Relaxed structures: F-43m CdS(110) on Ia-3 Lu2O3(110)

6 cells of CdS(110) on 2 of Lu2O3(110), with [1-1-1] along [001]; the film is strained by +0.9% and +0.9% in the plane and −0.9% along its normal. The learned potential PET-MAD placed the film on the substrate, for up to three pairs of terminations. DFT then relaxed up to 6 Å on each side of the interface, with the rest of the substrate held and the rest of the film rigid, and the same atoms of each slab alone.

The strained slab of F-43m CdS(110) alone (66 Cd and 66 S atoms), relaxed in r2SCAN+rVV10:
132
Lattice="5.9118 8.3605 0 -11.8235 8.3605 0 0 0 34.56" pbc="T T F"
S -0.885 2.903 6.901
S -6.796 7.083 6.901
S -2.855 8.476 6.901
S 1.086 9.87 6.901
S -8.767 12.657 6.901
S -4.826 14.05 6.901
Cd 1.462 2.532 7.537
Cd -4.449 6.712 7.537
Cd -0.508 8.105 7.537
Cd 3.433 9.499 7.537
Cd -6.42 12.286 7.537
Cd -2.479 13.679 7.537
Cd -1.356 4.239 8.971
Cd 2.585 5.633 8.971
Cd -7.268 8.42 8.971
Cd -3.326 9.813 8.971
Cd 0.615 11.206 8.971
Cd -5.297 15.387 8.971
S -3.808 4.904 9.127
S 0.133 6.298 9.127
S 4.075 7.691 9.127
S -9.72 9.084 9.127
S -5.778 10.478 9.127
S -1.837 11.871 9.127
S -0.858 2.831 11.091
S -6.77 7.011 11.091
S -2.828 8.404 11.091
S 1.113 9.798 11.091
S -8.74 12.585 11.091
S -4.799 13.978 11.091
Cd -4.315 6.338 11.18
Cd -0.374 7.731 11.18
Cd 3.568 9.124 11.18
Cd -10.227 10.518 11.18
Cd -6.285 11.911 11.18
Cd -2.344 13.305 11.18
Cd -1.344 4.205 13.173
S -3.799 4.88 13.172
Cd 2.597 5.598 13.173
S 0.142 6.273 13.172
S 4.083 7.667 13.172
Cd -7.256 8.385 13.173
S -9.711 9.06 13.172
Cd -3.315 9.778 13.173
S -5.77 10.454 13.172
Cd 0.626 11.172 13.173
S -1.829 11.847 13.172
Cd -5.285 15.352 13.173
S -0.843 2.79 15.225
Cd -4.3 6.295 15.226
S -6.755 6.97 15.225
Cd -0.359 7.688 15.226
S -2.814 8.363 15.225
Cd 3.582 9.082 15.226
S 1.127 9.757 15.225
Cd -10.212 10.475 15.226
Cd -6.271 11.869 15.226
S -8.726 12.544 15.225
Cd -2.329 13.262 15.226
S -4.785 13.937 15.225
Cd -1.344 4.205 17.28
S -3.799 4.88 17.279
Cd 2.597 5.598 17.28
S 0.142 6.273 17.279
S 4.083 7.667 17.279
Cd -7.256 8.385 17.28
S -9.711 9.06 17.279
Cd -3.315 9.778 17.28
S -5.77 10.454 17.279
Cd 0.626 11.172 17.28
S -1.829 11.847 17.279
Cd -5.285 15.352 17.28
S -0.843 2.79 19.332
Cd -4.3 6.295 19.333
S -6.755 6.97 19.332
Cd -0.359 7.688 19.333
S -2.814 8.363 19.332
Cd 3.582 9.082 19.333
S 1.127 9.757 19.332
Cd -10.212 10.475 19.333
Cd -6.271 11.869 19.333
S -8.726 12.544 19.332
Cd -2.329 13.262 19.333
S -4.785 13.937 19.332
Cd -1.344 4.205 21.386
S -3.799 4.88 21.385
Cd 2.597 5.598 21.386
S 0.142 6.273 21.385
S 4.083 7.667 21.385
Cd -7.256 8.385 21.386
S -9.711 9.06 21.385
Cd -3.315 9.778 21.386
S -5.77 10.454 21.385
Cd 0.626 11.172 21.386
S -1.829 11.847 21.385
Cd -5.285 15.352 21.386
Cd -4.303 6.341 23.379
Cd -0.362 7.734 23.379
Cd 3.58 9.127 23.379
Cd -10.214 10.521 23.379
Cd -6.273 11.914 23.379
Cd -2.332 13.308 23.379
S -0.845 2.833 23.467
S -6.757 7.013 23.467
S -2.816 8.407 23.467
S 1.125 9.8 23.467
S -8.727 12.587 23.467
S -4.786 13.98 23.467
S -3.783 4.909 25.431
S 0.158 6.302 25.431
S 4.1 7.696 25.431
S -9.695 9.089 25.431
S -5.753 10.483 25.431
S -1.812 11.876 25.431
Cd -1.331 4.245 25.592
Cd 2.61 5.638 25.592
Cd -7.243 8.425 25.592
Cd -3.302 9.819 25.592
Cd 0.639 11.212 25.592
Cd -5.272 15.392 25.592
Cd 1.492 2.542 27.02
Cd -4.42 6.722 27.02
Cd -0.479 8.116 27.02
Cd 3.462 9.509 27.02
Cd -6.39 12.296 27.02
Cd -2.449 13.689 27.02
S -0.858 2.915 27.659
S -6.77 7.095 27.659
S -2.829 8.489 27.659
S 1.112 9.882 27.659
S -8.74 12.669 27.659
S -4.799 14.062 27.659

The interface (66 Cd, 80 Lu, 120 O and 66 S atoms), relaxed in r2SCAN+rVV10:
332
Lattice="5.9118 8.3605 0 -11.8235 8.3605 0 0 0 53.76" pbc="T T F"
Lu 1.667 4.94 7.236
O -5.064 4.956 7.241
O -3.636 7.742 7.164
O 5.231 7.742 7.164
O -6.857 9.109 7.163
O 2.011 9.109 7.163
O -8.02 13.316 7.241
Lu -1.288 13.3 7.236
O -0.438 5.33 7.331
O -3.394 13.69 7.331
Lu -1.708 7.018 7.449
Lu -7.609 11.172 7.428
Lu 1.258 11.172 7.428
Lu -4.664 15.379 7.449
O 1.951 2.932 7.505
O -1.005 11.293 7.505
O -2.59 3.157 7.556
Lu -4.771 9.493 7.608
Lu 4.097 9.493 7.608
O -5.546 11.518 7.556
Lu -4.627 6.384 8.742
Lu 4.241 6.384 8.742
O -9.61 8.266 8.773
O -0.742 8.266 8.773
O -6.918 6.172 8.903
O 1.949 6.173 8.903
Lu -1.437 4.136 8.993
Lu -4.393 12.496 8.993
O -0.464 2.188 9.058
Lu -7.423 8.334 9.076
Lu 1.444 8.334 9.076
O -3.42 10.548 9.058
O -2.495 6.112 9.171
O -5.451 14.472 9.171
O -5.255 8.445 9.434
O 3.612 8.445 9.434
Lu -10.188 10.306 9.374
Lu -1.321 10.306 9.374
O -7.92 10.463 9.418
O 0.948 10.463 9.418
Lu -1.287 7.152 10.736
Lu -4.243 15.513 10.736
O -2.499 3.146 10.784
O -4.913 5.439 10.756
O -5.455 11.506 10.784
O -7.869 13.799 10.756
Lu -1.303 1.327 10.947
O -0.446 5.077 10.877
Lu -4.259 9.687 10.947
O -3.402 13.438 10.877
O 1.973 3.367 11.037
Lu -7.19 5.506 10.968
Lu 1.678 5.506 10.968
O -0.983 11.727 11.037
O -8.06 7.6 11.12
O 0.807 7.6 11.12
O -11.003 9.106 11.133
O -2.136 9.106 11.133
Lu -4.619 3.291 11.184
Lu -7.575 11.652 11.184
Lu -1.674 4.319 12.538
O -2.252 6.504 12.543
O -5.079 8.356 12.458
O 3.788 8.356 12.458
Lu -4.63 12.679 12.538
O -5.208 14.865 12.543
O -8.164 10.13 12.693
O 0.703 10.13 12.693
Lu 1.478 2.09 12.778
Lu -4.434 6.27 12.778
Lu 4.434 6.27 12.778
Lu -1.478 10.451 12.778
O -0.704 2.41 12.863
O -3.659 10.771 12.863
O -6.615 6.037 13.013
O 2.252 6.037 13.013
Lu -7.194 8.222 13.018
Lu 1.674 8.222 13.018
O -3.788 4.185 13.098
O -6.744 12.545 13.098
Lu -1.282 0.906 14.348
Lu -4.238 9.267 14.348
O 2.123 3.41 14.424
O -0.832 4.946 14.432
O -0.832 11.77 14.424
O -3.788 13.306 14.432
O -10.852 9.18 14.509
O -1.985 9.18 14.509
Lu -1.674 7.038 14.588
Lu -7.586 11.219 14.588
Lu 1.282 11.219 14.588
Lu -4.63 15.399 14.588
O -3.927 7.134 14.744
O 4.941 7.134 14.744
O -8.419 7.459 14.667
O 0.449 7.459 14.667
Lu -7.586 5.364 14.828
Lu 1.282 5.364 14.828
O -6.361 9.409 14.752
O 2.507 9.409 14.752
O -3.659 4.094 16.078
O -6.615 12.454 16.078
O -0.971 2.046 16.163
Lu 1.282 2.229 16.158
O -3.927 10.406 16.163
Lu -1.674 10.589 16.158
O -6.361 6.411 16.313
O 2.507 6.411 16.313
Lu -1.478 4.18 16.398
Lu -7.39 8.361 16.398
Lu 1.478 8.361 16.398
Lu -4.434 12.541 16.398
O -8.419 10.31 16.483
O 0.449 10.31 16.483
Lu -4.238 6.132 16.638
O -1.985 6.315 16.633
Lu -7.194 14.492 16.638
O -4.941 14.675 16.633
O 0.704 4.267 16.718
O -2.252 12.627 16.718
Lu -4.238 2.997 17.968
O -8.419 7.312 18.044
O 0.449 7.312 18.044
Lu -7.194 11.357 17.968
O -6.361 9.262 18.129
O 2.507 9.262 18.129
O -10.852 9.587 18.052
O -1.985 9.587 18.052
Lu -1.282 1.322 18.208
Lu -7.194 5.503 18.208
Lu 1.674 5.503 18.208
Lu -4.238 9.683 18.208
O -3.927 7.541 18.287
O 4.941 7.541 18.287
O -2.123 3.414 18.364
O -5.079 4.951 18.372
Lu -10.542 7.454 18.448
Lu -1.674 7.454 18.448
O -5.079 11.775 18.364
O -8.035 13.311 18.372
O 0.843 4.168 19.692
O 0.686 10.669 19.742
O -2.14 12.568 19.724
Lu -7.588 8.513 19.8
Lu 1.272 8.497 19.762
O -8.156 10.695 19.808
O -2.248 5.949 19.931
Lu -4.427 6.281 20.011
Lu -10.341 10.438 20.017
Lu -1.479 10.456 20.002
O -5.207 14.312 19.961
Lu -7.385 14.621 19.988
O -6.613 6.61 20.119
O 2.263 6.589 20.069
O -0.699 1.859 20.248
Lu -1.256 4.053 20.203
Lu -4.233 12.395 20.248
O -9.717 8.352 20.327
O -0.852 8.353 20.308
O -3.658 10.218 20.257
Lu -7.186 5.137 21.633
Lu 1.71 5.109 21.581
O 2.148 9.141 21.615
O -4.959 5.052 21.746
O -3.746 7.546 21.702
O 5.033 7.596 21.675
O -6.736 9.18 21.71
O -7.899 13.352 21.708
Lu 1.325 11.262 21.772
O -2.455 3.313 21.881
Lu -1.65 7.069 21.853
Lu -7.604 11.223 21.875
O -0.918 11.374 21.914
Lu -4.636 15.409 21.902
O 1.98 2.929 22.006
O -0.437 5.239 21.976
O -5.447 11.626 21.969
O -3.417 13.606 22.032
Lu -1.694 1.2 22.062
Lu -4.526 9.548 22.189
O -0.74 8.439 23.13
O 2.013 6.379 23.214
O -9.474 8.357 23.179
Lu 4.138 6.526 23.273
Lu -4.609 6.45 23.372
O -0.453 2.202 23.495
Lu -1.357 4.179 23.472
O -6.901 6.251 23.526
O -3.231 10.748 23.502
Lu -4.413 12.504 23.522
Lu -7.283 8.398 23.633
Lu 1.437 8.418 23.561
Lu -1.107 10.376 23.719
O 1.031 10.523 23.681
O -5.647 14.326 23.667
O -5.166 8.385 23.814
Lu -10.155 10.188 23.799
O -2.565 5.918 23.856
O 3.589 8.507 23.997
O -8.002 10.564 23.981
Cd -1.467 1.486 25.554
S -0.086 4.188 25.835
Cd -1.45 6.372 25.793
S -0.137 12.29 25.817
Cd -7.339 6.008 25.896
Cd -5.664 14.713 25.908
S -11.105 8.71 26.023
S 0.055 8.366 26.053
Cd -7.402 10.835 26.074
S -5.374 12.28 26.069
S -6.783 8.37 26.445
Cd -1.11 10.336 26.985
S 3.306 6.27 27.578
S -2.793 2.035 27.712
Cd -4.307 4.064 27.746
Cd 1.451 4.508 27.822
S -3.059 6.269 27.788
Cd -4.689 8.216 27.779
Cd 1.788 8.232 27.92
S -3.009 14.51 27.975
S -8.864 10.809 28.101
Cd -9.947 8.529 28.237
Cd -4.256 12.371 28.333
S -3.08 10.16 28.352
Cd -1.385 2.149 29.886
S -5.79 4.121 29.889
Cd -1.52 6.298 29.877
Cd 4.411 6.326 29.857
S 0.143 8.269 29.922
S 0.023 4.277 29.951
Cd -7.312 6.192 29.962
S -5.918 8.309 30.049
S -11.783 8.389 30
Cd -7.268 10.44 30.021
S -5.96 12.591 30.121
Cd -1.232 10.358 30.191
S -2.899 2.1 32.023
Cd -4.354 4.19 32.025
Cd 1.558 4.19 32.025
S -8.811 6.28 32.023
S -2.899 6.28 32.023
S 3.013 6.28 32.023
Cd -10.266 8.37 32.025
Cd -4.354 8.37 32.025
Cd 1.558 8.37 32.025
S -8.811 10.46 32.023
S -2.899 10.46 32.023
Cd -4.354 12.55 32.025
Cd -1.398 2.1 34.078
S -5.855 4.19 34.077
S 0.057 4.19 34.077
Cd -7.31 6.28 34.078
Cd -1.398 6.28 34.078
S -11.767 8.37 34.077
S -5.855 8.37 34.077
S 0.057 8.37 34.077
Cd -7.31 10.46 34.078
Cd -1.398 10.46 34.078
S -5.855 12.551 34.077
Cd -7.31 14.64 34.078
S -2.899 2.1 36.13
Cd -4.354 4.19 36.131
Cd 1.558 4.19 36.131
S -8.811 6.28 36.13
S -2.899 6.28 36.13
S 3.013 6.28 36.13
Cd -10.266 8.37 36.131
Cd -4.354 8.37 36.131
Cd 1.558 8.37 36.131
S -8.811 10.46 36.13
S -2.899 10.46 36.13
Cd -4.354 12.55 36.131
Cd -1.398 2.1 38.185
S -5.855 4.19 38.183
S 0.057 4.19 38.183
Cd -7.31 6.28 38.185
Cd -1.398 6.28 38.185
S -11.767 8.37 38.183
S -5.855 8.37 38.183
S 0.057 8.37 38.183
Cd -7.31 10.46 38.185
Cd -1.398 10.46 38.185
S -5.855 12.551 38.183
Cd -7.31 14.64 38.185
S -2.899 2.1 40.237
Cd -4.354 4.19 40.238
Cd 1.558 4.19 40.238
S -8.811 6.28 40.237
S -2.899 6.28 40.237
S 3.013 6.28 40.237
Cd -10.266 8.37 40.238
Cd -4.354 8.37 40.238
Cd 1.558 8.37 40.238
S -8.811 10.46 40.237
S -2.899 10.46 40.237
Cd -4.354 12.55 40.238
Cd -1.354 2.112 42.231
Cd -7.266 6.292 42.231
Cd -1.354 6.293 42.231
Cd -7.266 10.473 42.231
Cd -1.354 10.473 42.231
Cd -7.266 14.653 42.231
S -5.814 4.203 42.319
S 0.098 4.203 42.319
S -11.725 8.383 42.319
S -5.814 8.383 42.319
S 0.098 8.383 42.319
S -5.814 12.563 42.319
S -2.877 2.125 44.283
S -8.789 6.306 44.283
S -2.877 6.306 44.283
S 3.035 6.306 44.283
S -8.789 10.486 44.283
S -2.877 10.486 44.283
Cd -4.32 4.215 44.444
Cd 1.591 4.215 44.444
Cd -10.232 8.396 44.444
Cd -4.32 8.396 44.444
Cd 1.591 8.396 44.444
Cd -4.32 12.576 44.444
Cd -0.955 2.129 45.871
Cd -6.867 6.309 45.871
Cd -0.955 6.309 45.871
Cd -6.867 10.49 45.871
Cd -0.955 10.49 45.871
Cd -6.867 14.67 45.871
S -5.732 4.218 46.511
S 0.18 4.218 46.511
S -11.644 8.398 46.511
S -5.732 8.398 46.511
S 0.18 8.398 46.511
S -5.732 12.579 46.511
